Relaxed crystal structures

TbTeI (Pmmn), relaxed in rev-vdW-DF2:
{"group": "Pmmn", "origin": 2, "cell": {"a": 4.316, "b": 6.11, "c": 8.621}, "sites": [["Tb", "2a", 0.25, 0.25, 0.1339], ["Te", "2b", 0.25, 0.75, 0.122], ["I", "2b", 0.25, 0.75, 0.6174]]}

ScSeBr (Pmmn), relaxed in rev-vdW-DF2:
{"group": "Pmmn", "origin": 2, "cell": {"a": 3.812, "b": 5.366, "c": 7.809}, "sites": [["Sc", "2a", 0.25, 0.25, 0.1328], ["Se", "2b", 0.25, 0.75, 0.1119], ["Br", "2b", 0.25, 0.75, 0.6298]]}

TbSeI (Pmmn), relaxed in rev-vdW-DF2:
{"group": "Pmmn", "origin": 2, "cell": {"a": 4.226, "b": 5.663, "c": 8.795}, "sites": [["Tb", "2a", 0.25, 0.25, 0.1267], ["Se", "2b", 0.25, 0.75, 0.0945], ["I", "2b", 0.25, 0.75, 0.6248]]}

TbTeBr (Pmmn), relaxed in rev-vdW-DF2:
{"group": "Pmmn", "origin": 2, "cell": {"a": 4.213, "b": 6.091, "c": 8.116}, "sites": [["Tb", "2a", 0.25, 0.25, 0.1485], ["Te", "2b", 0.25, 0.75, 0.1304], ["Br", "2b", 0.25, 0.75, 0.6196]]}

ScSeI (Pmmn), relaxed in rev-vdW-DF2:
{"group": "Pmmn", "origin": 2, "cell": {"a": 3.95, "b": 5.355, "c": 8.646}, "sites": [["Sc", "2a", 0.25, 0.25, 0.1167], ["Se", "2b", 0.25, 0.75, 0.0966], ["I", "2b", 0.25, 0.75, 0.6407]]}

TbSeBr (Pmmn), relaxed in rev-vdW-DF2:
{"group": "Pmmn", "origin": 2, "cell": {"a": 4.119, "b": 5.654, "c": 7.944}, "sites": [["Tb", "2a", 0.25, 0.25, 0.1456], ["Se", "2b", 0.25, 0.75, 0.1072], ["Br", "2b", 0.25, 0.75, 0.6115]]}
